Relaxed structures: F-43m GaP(110) on Pm-3m KMgH3(100)

3 cells of GaP(110) on 4 of KMgH3(100), with [001] along [011]; the film is strained by +3.4% and −2.5% in the plane and −0.7% along its normal. The learned potential PET-MAD placed the film on the substrate, for up to three pairs of terminations. DFT then relaxed up to 6 Å on each side of the interface, with the rest of the substrate held and the rest of the film rigid, and the same atoms of each slab alone.

The interface (30 Ga, 60 H, 20 K, 20 Mg and 30 P atoms), relaxed in r2SCAN+rVV10:
160
Lattice="3.9735 3.9735 0 -7.947 7.947 0 0 0 53.76" pbc="T T F"
H 1.977 1.982 7.377
H -1.996 5.955 7.377
K -0.002 7.941 7.438
K -3.976 11.914 7.438
Mg -1.986 5.955 9.252
Mg -5.959 9.929 9.252
H -0.066 1.938 9.404
H -2.037 3.908 9.408
H 2.034 4.033 9.405
H -4.04 5.912 9.404
H 0.061 6.008 9.405
H -6.01 7.881 9.408
H -1.94 8.006 9.405
H -3.912 9.981 9.405
Mg 1.986 5.956 9.617
Mg -1.988 9.93 9.617
H 1.984 1.985 11.358
K -0.003 3.971 11.354
H -1.99 5.958 11.358
K -3.977 7.945 11.354
K 0.001 7.946 11.392
K -3.973 11.919 11.392
H 1.984 5.961 11.475
H -1.99 9.934 11.475
Mg -1.987 1.987 13.386
H 0 1.987 13.386
Mg 1.987 1.987 13.386
H -1.987 3.974 13.386
H 1.987 3.974 13.386
Mg -5.96 5.96 13.386
H -3.974 5.96 13.386
Mg -1.987 5.96 13.386
H 0 5.96 13.386
H -5.96 7.947 13.386
H -1.987 7.947 13.386
H -3.974 9.934 13.386
K 0 0 15.373
H -1.987 1.987 15.373
H 1.987 1.987 15.373
K -3.974 3.973 15.373
K 0 3.974 15.373
H -5.96 5.96 15.373
H -1.987 5.96 15.373
K -3.974 7.947 15.373
Mg -1.987 1.987 17.36
H 0 1.987 17.36
Mg 1.987 1.987 17.36
H -1.987 3.974 17.36
H 1.987 3.974 17.36
Mg -5.96 5.96 17.36
H -3.974 5.96 17.36
Mg -1.987 5.96 17.36
H 0 5.96 17.36
H -5.96 7.947 17.36
H -1.987 7.947 17.36
H -3.974 9.934 17.36
K 0 0 19.346
H -1.987 1.987 19.346
H 1.987 1.987 19.346
K -3.974 3.973 19.346
K 0 3.974 19.346
H -5.96 5.96 19.346
H -1.987 5.96 19.346
K -3.974 7.947 19.346
Mg -1.987 1.987 21.333
H 0 1.987 21.333
Mg 1.987 1.987 21.333
H -1.987 3.974 21.333
H 1.987 3.974 21.333
Mg -5.96 5.96 21.333
H -3.974 5.96 21.333
Mg -1.987 5.96 21.333
H 0 5.96 21.333
H -5.96 7.947 21.333
H -1.987 7.947 21.333
H -3.974 9.934 21.333
H 2.009 2.009 23.206
K 0.008 0.007 23.304
K -0.029 4.001 23.318
H 1.965 5.981 23.333
K -3.944 7.918 23.318
H -1.966 9.912 23.333
K -3.969 3.977 23.43
H -1.995 5.951 23.368
Mg -5.94 9.952 25.046
H 0.053 1.986 25.147
H -5.96 7.999 25.148
H 1.963 3.936 25.216
H -4.01 9.909 25.216
Mg 2.018 5.905 25.345
Mg -2.04 9.963 25.346
H 0.018 5.892 25.38
Mg -1.963 5.983 25.364
H -2.054 7.964 25.378
H -1.933 3.958 25.461
H -3.986 6.014 25.459
K 0.205 3.549 27.172
K -4.394 8.149 27.173
H -1.278 1.673 27.466
H -6.266 6.658 27.464
P -5.101 10.785 28.85
Ga 2.46 5.14 29.06
P 0.184 5.648 29.086
P -2.289 8.121 29.084
Ga -2.798 10.397 29.06
Ga -0.161 7.776 29.669
Ga -5.965 9.918 30.845
P -0.36 2.256 30.852
P -5.68 7.576 30.851
Ga -0.633 4.588 30.991
Ga -3.348 7.304 30.99
P -2.926 5.011 31.126
Ga 2.665 5.266 32.828
Ga -2.671 10.601 32.827
P -5.01 10.873 32.817
P 0.336 5.576 32.892
Ga -0.047 7.89 32.926
P -2.361 8.273 32.891
P -0.356 2.282 34.77
Ga -0.679 4.61 34.77
P -3.005 4.931 34.77
Ga -3.328 7.259 34.77
P -5.654 7.58 34.77
Ga -5.977 9.908 34.77
Ga 2.632 5.272 36.678
P 0.306 5.594 36.678
Ga -0.017 7.921 36.678
P -2.343 8.243 36.678
Ga -2.666 10.57 36.678
P -4.992 10.892 36.678
P -0.356 2.282 38.587
Ga -0.679 4.61 38.587
P -3.005 4.931 38.587
Ga -3.328 7.259 38.587
P -5.654 7.58 38.587
Ga -5.977 9.908 38.587
Ga 2.632 5.272 40.495
P 0.306 5.594 40.495
Ga -0.017 7.921 40.495
P -2.343 8.243 40.495
Ga -2.666 10.57 40.495
P -4.992 10.892 40.495
P -0.372 2.263 42.416
Ga -0.686 4.598 42.379
P -3.021 4.912 42.416
Ga -3.335 7.247 42.379
P -5.67 7.561 42.416
Ga -5.984 9.896 42.379
P 0.311 5.592 44.297
P -2.338 8.241 44.297
P -4.987 10.89 44.297
Ga 2.636 5.267 44.38
Ga -0.013 7.916 44.38
Ga -2.662 10.565 44.38
Ga -0.949 4.335 45.79
Ga -3.598 6.984 45.79
Ga -6.247 9.633 45.79
P -0.455 2.18 46.4
P -3.104 4.829 46.4
P -5.753 7.478 46.4

The strained slab of F-43m GaP(110) alone (30 Ga and 30 P atoms), relaxed in r2SCAN+rVV10:
60
Lattice="3.9735 3.9735 0 -7.947 7.947 0 0 0 30.72" pbc="T T F"
P 0.217 5.501 6.593
P -2.431 8.151 6.596
P -5.082 10.799 6.592
Ga 2.372 5.008 7.203
Ga -0.277 7.657 7.205
Ga -2.927 10.305 7.204
Ga -0.666 4.615 8.614
Ga -3.315 7.265 8.615
Ga -5.963 9.914 8.613
P -0.343 2.29 8.697
P -2.991 4.94 8.698
P -5.641 7.589 8.698
Ga 2.634 5.269 10.614
P 0.301 5.586 10.578
Ga -0.015 7.919 10.615
P -2.349 8.235 10.579
Ga -2.664 10.569 10.614
P -4.997 10.883 10.579
P -0.347 2.293 12.498
Ga -0.67 4.621 12.498
P -2.996 4.942 12.498
Ga -3.319 7.27 12.498
P -5.645 7.591 12.498
Ga -5.968 9.919 12.498
Ga 2.641 5.283 14.406
P 0.315 5.604 14.406
Ga -0.008 7.932 14.406
P -2.334 8.253 14.406
Ga -2.657 10.581 14.406
P -4.983 10.902 14.406
P -0.347 2.293 16.315
Ga -0.67 4.621 16.315
P -2.996 4.942 16.315
Ga -3.319 7.27 16.315
P -5.645 7.591 16.315
Ga -5.968 9.919 16.315
Ga 2.641 5.283 18.223
P 0.315 5.604 18.223
Ga -0.008 7.932 18.223
P -2.334 8.253 18.223
Ga -2.657 10.581 18.223
P -4.983 10.902 18.223
P -0.363 2.274 20.144
Ga -0.677 4.609 20.107
P -3.012 4.923 20.144
Ga -3.326 7.258 20.107
P -5.661 7.572 20.144
Ga -5.975 9.907 20.107
P 0.32 5.603 22.025
P -2.329 8.252 22.025
P -4.978 10.901 22.025
Ga 2.645 5.278 22.108
Ga -0.004 7.927 22.108
Ga -2.653 10.576 22.108
Ga -0.94 4.346 23.517
Ga -3.589 6.995 23.517
Ga -6.238 9.644 23.517
P -0.446 2.191 24.128
P -3.095 4.84 24.128
P -5.744 7.489 24.128
